Relaxed structures from a DFT study of In on P's site at the P core of the perfect 60° dislocation in InP (F-43m)

They can include metastable forms and reference structures, such as a clean host or a free molecule. Learned potentials proposed many of the starting structures, and made any amorphous part.

The defect in the perfect supercell (In289P287), relaxed in r2SCAN:
576
Lattice="21.7031 -20.4618 0 21.7031 20.4618 0 0 0 16.707" pbc="T T T"
P 21.715 -17.895 -0.001
In 24.124 -17.048 0
P 24.115 -14.491 -0.002
In 26.526 -13.645 -0.002
In 4.831 -3.41 0
P 4.828 -0.853 -0.001
P 41.023 -0.842 0.001
In 0.023 0.01 0.004
In 7.238 -0.005 -0.002
In 9.647 3.397 -0.001
P 9.643 5.952 -0.002
P 16.882 5.957 0.002
In 12.057 6.795 0.003
In 19.29 6.82 0.001
P 12.058 9.347 0
P 19.29 9.377 0.006
In 14.494 10.139 0.042
In 21.7 10.233 0.002
P 21.703 12.79 0.007
P 28.935 12.792 -0.001
In 16.884 13.639 0.012
In 24.114 13.643 0.003
P 24.125 16.2 0.004
In 19.386 17.059 0.042
P 38.709 -4.263 0.059
P 14.512 12.669 0.062
In 33.559 -3.274 0.307
In 20.503 -17.048 2.086
P 20.497 -14.491 2.086
P 27.733 -14.495 2.086
In 15.675 -13.634 2.087
In 22.909 -13.641 2.086
P 15.672 -11.079 2.086
P 22.904 -11.084 2.086
P 30.142 -11.089 2.084
In 10.849 -10.228 2.085
In 18.084 -10.228 2.086
In 25.315 -10.234 2.086
P 10.85 -7.672 2.086
P 18.083 -7.672 2.085
P 25.312 -7.676 2.084
P 32.554 -7.689 2.088
In 34.977 -6.883 2.086
In 13.261 -6.82 2.085
In 20.494 -6.821 2.084
In 27.723 -6.833 2.084
P 6.033 -4.261 2.09
P 13.262 -4.264 2.085
P 20.493 -4.264 2.082
P 27.712 -4.272 2.071
P 35.016 -4.298 2.083
In 8.444 -3.411 2.087
In 15.672 -3.412 2.083
In 22.901 -3.408 2.079
In 30.111 -3.416 2.082
In 37.44 -3.399 2.084
P 8.443 -0.855 2.087
P 15.675 -0.856 2.084
P 22.906 -0.851 2.079
P 30.15 -0.857 2.061
P 1.222 -0.849 2.093
P 37.392 -0.846 2.088
In 3.63 0.004 2.09
In 10.854 -0.006 2.087
In 18.086 -0.003 2.082
In 25.315 0.004 2.074
In 32.551 0.03 2.079
In 39.811 0.005 2.085
P 10.853 2.55 2.088
P 3.624 2.56 2.089
P 18.087 2.553 2.087
P 25.317 2.56 2.079
P 32.557 2.578 2.071
P 39.793 2.563 2.085
In 6.035 3.41 2.087
In 13.265 3.398 2.089
In 20.495 3.412 2.083
In 27.727 3.415 2.075
In 34.975 3.422 2.084
P 13.267 5.952 2.092
P 20.496 5.968 2.089
P 27.729 5.972 2.081
P 34.965 5.977 2.085
In 8.442 6.814 2.085
In 15.687 6.78 2.108
In 22.906 6.824 2.085
In 30.138 6.828 2.08
P 15.698 9.326 2.132
P 22.906 9.381 2.091
P 30.14 9.384 2.084
In 10.856 10.209 2.084
In 18.092 10.225 2.102
In 25.317 10.234 2.087
P 18.095 12.783 2.103
P 25.32 12.791 2.091
In 20.506 13.638 2.102
In 27.73 13.645 2.087
P 20.554 16.195 2.132
In 22.951 17.055 2.109
P 31.356 -4.269 4.146
P 33.769 -0.857 4.146
P 21.706 -17.904 4.175
In 24.117 -17.051 4.175
P 16.879 -14.493 4.173
P 24.115 -14.494 4.174
In 19.291 -13.641 4.174
In 26.527 -13.643 4.174
P 12.054 -11.08 4.173
P 19.289 -11.083 4.174
P 26.525 -11.084 4.173
In 14.466 -10.229 4.174
In 21.7 -10.232 4.174
In 28.938 -10.236 4.174
P 14.466 -7.673 4.174
P 21.698 -7.674 4.172
P 28.936 -7.676 4.172
In 9.645 -6.819 4.175
In 16.877 -6.821 4.172
In 24.108 -6.822 4.173
In 31.349 -6.832 4.175
P 9.649 -4.263 4.175
P 16.875 -4.265 4.171
P 24.108 -4.263 4.165
P 38.59 -4.265 4.197
In 4.84 -3.408 4.185
In 12.059 -3.412 4.174
In 19.284 -3.412 4.167
In 26.516 -3.408 4.165
In 33.77 -3.417 4.186
P 4.832 -0.851 4.179
P 12.06 -0.856 4.175
P 19.29 -0.855 4.17
P 26.525 -0.851 4.159
P 41.001 -0.852 4.18
In 0.007 0 4.178
In 7.242 0.001 4.176
In 14.471 -0.005 4.174
In 21.698 0.003 4.167
In 28.937 0.001 4.155
In 36.183 0.003 4.175
P 7.239 2.558 4.176
P 14.473 2.55 4.177
P 21.701 2.559 4.171
P 28.936 2.558 4.159
P 36.173 2.56 4.172
In 9.651 3.409 4.175
In 16.886 3.394 4.183
In 24.11 3.415 4.166
In 31.344 3.418 4.165
In 38.587 3.412 4.174
P 16.891 5.947 4.197
P 9.649 5.966 4.175
P 24.111 5.971 4.172
P 31.346 5.974 4.166
In 12.062 6.815 4.177
In 19.295 6.818 4.182
In 26.521 6.826 4.168
In 33.758 6.826 4.173
P 12.061 9.373 4.179
P 19.297 9.376 4.191
P 26.523 9.382 4.174
In 14.475 10.221 4.19
In 21.706 10.23 4.185
In 28.932 10.24 4.17
P 14.473 12.784 4.199
P 21.708 12.786 4.192
P 28.935 12.795 4.175
In 16.888 13.637 4.188
In 24.118 13.641 4.184
P 24.138 16.198 4.198
In 19.303 17.05 4.189
P 27.729 -4.263 6.245
In 22.891 -3.409 6.247
In 30.142 -3.411 6.239
P 30.143 -0.852 6.24
In 25.313 0.005 6.245
In 32.555 0.001 6.238
P 32.553 2.56 6.245
In 27.725 3.416 6.246
In 30.135 6.837 6.248
In 20.499 -17.052 6.263
P 20.497 -14.494 6.262
P 27.733 -14.494 6.262
In 15.673 -13.64 6.262
In 22.909 -13.642 6.262
P 15.671 -11.083 6.261
P 22.907 -11.084 6.261
P 30.144 -11.085 6.263
In 10.849 -10.226 6.261
In 18.082 -10.232 6.261
In 25.319 -10.233 6.261
P 10.85 -7.67 6.263
P 18.081 -7.675 6.26
P 25.317 -7.674 6.259
P 32.554 -7.674 6.266
In 13.262 -6.819 6.262
In 20.491 -6.823 6.259
In 27.728 -6.823 6.26
In 34.969 -6.83 6.287
P 6.042 -4.263 6.271
P 13.264 -4.264 6.262
P 20.485 -4.266 6.254
P 34.973 -4.268 6.265
In 8.45 -3.409 6.266
In 15.674 -3.413 6.261
In 37.387 -3.409 6.285
P 1.21 -0.852 6.267
P 8.447 -0.852 6.264
P 15.677 -0.857 6.262
P 22.904 -0.852 6.252
P 37.379 -0.851 6.266
In 3.621 0 6.265
In 10.857 0 6.263
In 18.089 -0.008 6.262
In 39.793 0 6.267
P 18.093 2.547 6.268
P 3.62 2.558 6.263
P 10.857 2.557 6.263
P 25.316 2.562 6.252
P 39.79 2.559 6.263
In 6.032 3.41 6.263
In 13.268 3.408 6.264
In 20.499 3.41 6.263
In 34.966 3.414 6.26
P 13.267 5.966 6.266
P 20.5 5.968 6.27
P 27.728 5.973 6.253
P 34.964 5.971 6.26
In 8.443 6.819 6.263
In 15.677 6.82 6.273
In 22.91 6.821 6.265
P 15.675 9.379 6.283
P 22.911 9.378 6.272
P 30.139 9.391 6.257
In 10.853 10.228 6.266
In 18.087 10.233 6.277
In 25.321 10.232 6.266
P 18.083 12.792 6.285
P 25.322 12.788 6.272
In 20.496 13.642 6.277
In 27.732 13.643 6.267
P 20.497 16.2 6.283
In 22.911 17.052 6.273
P 16.879 -14.492 8.35
In 19.29 -13.642 8.35
P 12.055 -11.077 8.348
P 19.288 -11.084 8.349
P 26.525 -11.085 8.35
In 14.467 -10.227 8.349
In 21.699 -10.233 8.348
P 14.467 -7.671 8.35
P 21.696 -7.676 8.347
P 28.934 -7.674 8.348
In 16.878 -6.821 8.349
In 24.106 -6.824 8.345
P 16.879 -4.264 8.349
P 24.088 -4.266 8.332
P 31.341 -4.261 8.327
In 19.289 -3.414 8.347
In 26.49 -3.408 8.316
P 19.294 -0.858 8.349
P 26.516 -0.85 8.331
P 33.756 -0.846 8.326
In 14.473 -0.003 8.349
In 21.703 0 8.344
In 28.924 0.01 8.323
P 14.474 2.553 8.35
P 21.705 2.557 8.349
P 28.932 2.567 8.331
P 36.171 2.562 8.348
In 24.115 3.411 8.345
In 31.334 3.444 8.316
P 31.342 5.995 8.334
In 26.526 6.822 8.346
In 33.759 6.829 8.346
P 21.704 -17.904 8.352
In 24.116 -17.052 8.351
P 24.115 -14.494 8.35
In 26.527 -13.642 8.35
In 28.937 -10.233 8.352
In 9.646 -6.819 8.352
In 31.346 -6.82 8.355
P 9.652 -4.263 8.353
P 38.571 -4.257 8.387
In 4.83 -3.409 8.353
In 12.061 -3.411 8.351
In 33.757 -3.408 8.355
P 4.83 -0.852 8.351
P 12.062 -0.854 8.35
P 40.995 -0.852 8.357
In 0.001 -0.001 8.354
In 7.24 0 8.351
In 36.17 0.003 8.355
P 7.239 2.558 8.35
In 9.65 3.41 8.351
In 16.884 3.406 8.351
In 38.584 3.411 8.352
P 9.649 5.967 8.351
P 16.885 5.962 8.355
P 24.116 5.968 8.351
In 12.06 6.821 8.353
In 19.293 6.824 8.357
P 12.058 9.379 8.357
P 19.291 9.382 8.366
P 26.527 9.379 8.353
In 14.468 10.239 8.37
In 21.702 10.233 8.359
In 28.936 10.235 8.35
P 14.459 12.8 8.389
P 21.7 12.79 8.366
P 28.938 12.791 8.354
In 16.874 13.646 8.374
In 24.112 13.641 8.358
P 24.123 16.198 8.355
In 19.285 17.051 8.37
In 20.499 -17.051 10.441
P 20.496 -14.493 10.438
P 27.733 -14.495 10.438
In 15.675 -13.632 10.436
In 22.907 -13.643 10.438
P 15.673 -11.076 10.437
P 22.903 -11.086 10.437
P 30.142 -11.086 10.44
In 10.851 -10.227 10.438
In 18.085 -10.228 10.437
In 25.313 -10.235 10.436
P 10.851 -7.671 10.44
P 18.084 -7.672 10.437
P 25.309 -7.678 10.434
P 32.551 -7.674 10.442
In 13.262 -6.82 10.439
In 20.495 -6.821 10.436
In 27.719 -6.826 10.433
P 6.034 -4.263 10.441
P 13.265 -4.263 10.439
P 20.493 -4.265 10.435
P 27.671 -4.268 10.402
In 8.444 -3.411 10.44
In 15.675 -3.412 10.438
In 22.902 -3.41 10.431
In 30.065 -3.403 10.371
P 1.216 -0.851 10.438
P 8.444 -0.854 10.438
P 15.678 -0.855 10.438
P 22.908 -0.853 10.432
P 30.129 -0.842 10.405
P 37.377 -0.848 10.442
In 3.625 0.001 10.439
In 10.855 -0.003 10.438
In 18.088 -0.003 10.436
In 25.317 0.001 10.425
In 39.79 0.002 10.447
In 32.522 0.074 10.37
P 3.623 2.558 10.438
P 10.855 2.553 10.437
P 18.09 2.553 10.438
P 25.321 2.558 10.432
P 32.539 2.619 10.402
P 39.79 2.561 10.44
In 6.033 3.409 10.438
In 13.267 3.403 10.437
In 20.499 3.411 10.437
In 27.731 3.415 10.426
In 34.967 3.425 10.433
P 13.266 5.959 10.437
P 20.499 5.968 10.443
P 27.731 5.971 10.434
P 34.966 5.981 10.434
In 8.442 6.818 10.44
In 15.678 6.812 10.442
In 22.909 6.822 10.44
In 30.141 6.829 10.432
P 15.677 9.367 10.447
P 22.908 9.379 10.445
P 30.142 9.385 10.438
In 10.851 10.229 10.447
In 25.319 10.232 10.441
P 25.32 12.788 10.444
In 27.731 13.642 10.441
P 20.511 16.201 10.445
In 22.92 17.053 10.442
In 34.958 -6.801 10.489
P 34.929 -4.235 10.47
In 37.357 -3.408 10.487
In 18.081 10.241 10.454
P 18.07 12.8 10.471
In 20.487 13.644 10.453
P 31.236 -4.264 12.444
P 33.724 -0.742 12.442
P 21.711 -17.899 12.527
In 24.121 -17.051 12.525
P 16.881 -14.481 12.524
P 24.114 -14.493 12.526
In 19.294 -13.634 12.525
In 26.525 -13.645 12.525
P 12.056 -11.078 12.527
P 19.29 -11.078 12.525
P 26.517 -11.088 12.524
In 14.468 -10.227 12.526
In 21.702 -10.229 12.525
In 28.928 -10.239 12.525
P 14.468 -7.671 12.527
P 21.699 -7.673 12.525
P 28.927 -7.68 12.52
In 9.645 -6.82 12.528
In 16.879 -6.82 12.526
In 24.109 -6.822 12.523
In 31.343 -6.825 12.528
P 9.648 -4.263 12.528
P 16.879 -4.264 12.526
P 24.102 -4.264 12.521
In 4.83 -3.41 12.528
In 12.059 -3.412 12.527
In 19.289 -3.412 12.524
In 26.51 -3.411 12.512
In 33.585 -3.283 12.494
P 4.828 -0.854 12.528
P 12.06 -0.855 12.527
P 19.293 -0.855 12.524
P 26.522 -0.852 12.515
P 41.014 -0.844 12.528
In 0.015 0.004 12.525
In 7.239 -0.004 12.527
In 14.471 -0.004 12.526
In 21.703 0.001 12.522
In 28.93 0.006 12.499
In 36.175 0.009 12.528
P 7.236 2.553 12.526
P 14.472 2.552 12.526
P 21.704 2.558 12.525
P 28.937 2.563 12.515
P 36.176 2.572 12.52
In 9.648 3.401 12.525
In 16.883 3.403 12.526
In 24.114 3.412 12.521
In 31.345 3.427 12.513
In 38.588 3.424 12.526
P 9.645 5.957 12.527
P 16.884 5.958 12.528
P 24.115 5.969 12.527
P 31.346 5.982 12.523
In 12.06 6.805 12.525
In 19.291 6.822 12.53
In 26.525 6.823 12.524
In 33.76 6.828 12.524
P 12.057 9.358 12.528
P 19.29 9.379 12.537
P 26.525 9.38 12.529
In 14.469 10.222 12.534
In 21.7 10.233 12.533
In 28.935 10.235 12.527
P 21.701 12.79 12.537
P 28.937 12.791 12.53
In 24.113 13.641 12.532
P 24.125 16.198 12.529
In 19.305 17.055 12.533
P 38.597 -4.237 12.571
P 14.447 12.773 12.576
In 16.852 13.661 12.563
In 35.036 -4.307 14.52
In 20.529 -17.017 14.616
P 20.51 -14.466 14.615
P 27.714 -14.516 14.615
In 15.676 -13.634 14.614
In 22.921 -13.628 14.615
P 15.673 -11.078 14.615
P 22.91 -11.074 14.615
P 30.099 -11.136 14.615
In 10.85 -10.227 14.615
In 18.085 -10.228 14.615
In 25.321 -10.229 14.614
P 32.487 -7.79 14.609
P 10.851 -7.671 14.617
P 18.084 -7.672 14.615
P 25.315 -7.672 14.612
In 13.262 -6.82 14.616
In 20.495 -6.821 14.614
In 27.727 -6.826 14.606
P 6.033 -4.263 14.618
P 13.263 -4.263 14.616
P 20.492 -4.264 14.613
P 27.711 -4.266 14.606
In 8.443 -3.411 14.616
In 15.674 -3.412 14.614
In 22.901 -3.41 14.609
In 30.112 -3.398 14.551
P 1.213 -0.853 14.618
P 8.443 -0.855 14.616
P 15.676 -0.855 14.614
P 22.908 -0.852 14.61
P 30.134 -0.844 14.595
P 37.467 -0.748 14.607
In 3.622 -0.004 14.617
In 10.854 -0.005 14.615
In 18.087 -0.004 14.612
In 25.318 0.003 14.604
In 32.534 0.027 14.552
In 39.861 0.073 14.616
P 3.614 2.551 14.616
P 10.853 2.551 14.615
P 18.088 2.552 14.615
P 25.319 2.559 14.61
P 32.553 2.581 14.607
P 39.824 2.619 14.615
In 6.025 3.394 14.616
In 13.265 3.401 14.615
In 20.497 3.411 14.613
In 27.729 3.414 14.604
In 34.971 3.421 14.606
P 13.264 5.956 14.617
P 20.496 5.968 14.618
P 27.731 5.971 14.612
P 34.966 5.977 14.613
In 8.421 6.779 14.616
In 15.678 6.805 14.617
In 22.907 6.823 14.615
In 30.14 6.83 14.611
P 15.677 9.357 14.622
P 22.907 9.38 14.621
P 30.141 9.385 14.616
In 10.808 10.141 14.616
In 18.081 10.231 14.627
In 25.317 10.233 14.617
P 18.085 12.788 14.629
P 25.319 12.79 14.62
In 20.495 13.645 14.627
In 27.73 13.643 14.618
P 20.517 16.202 14.623
In 22.924 17.051 14.618
In 34.899 -6.98 14.746
In 37.511 -3.294 14.737
P 16.881 -14.482 16.705
In 19.294 -13.634 16.705
P 12.056 -11.079 16.704
P 19.29 -11.078 16.704
P 26.517 -11.087 16.705
In 14.467 -10.228 16.704
In 21.702 -10.229 16.704
In 28.929 -10.244 16.703
P 14.467 -7.672 16.704
P 21.7 -7.672 16.703
P 28.921 -7.682 16.702
In 31.348 -6.886 16.692
In 9.644 -6.82 16.705
In 16.878 -6.82 16.703
In 24.11 -6.821 16.701
P 9.647 -4.263 16.705
P 16.878 -4.264 16.702
P 24.104 -4.263 16.699
P 31.297 -4.302 16.66
In 12.058 -3.412 16.704
In 19.288 -3.411 16.701
In 26.51 -3.407 16.689
P 12.059 -0.856 16.704
P 19.292 -0.855 16.701
P 26.523 -0.85 16.694
P 33.782 -0.798 16.658
In 14.47 -0.005 16.703
In 21.701 0.002 16.698
In 28.931 0.006 16.686
In 36.233 0.021 16.691
P 7.235 2.551 16.705
P 14.471 2.551 16.705
P 21.702 2.559 16.702
P 28.935 2.562 16.694
P 36.175 2.576 16.702
In 16.883 3.402 16.704
In 24.112 3.413 16.698
In 31.342 3.426 16.69
In 38.592 3.425 16.703
P 24.112 5.97 16.703
P 31.346 5.98 16.7
In 26.523 6.824 16.7
In 33.76 6.827 16.702
P 26.523 9.381 16.705
In 28.934 10.236 16.704
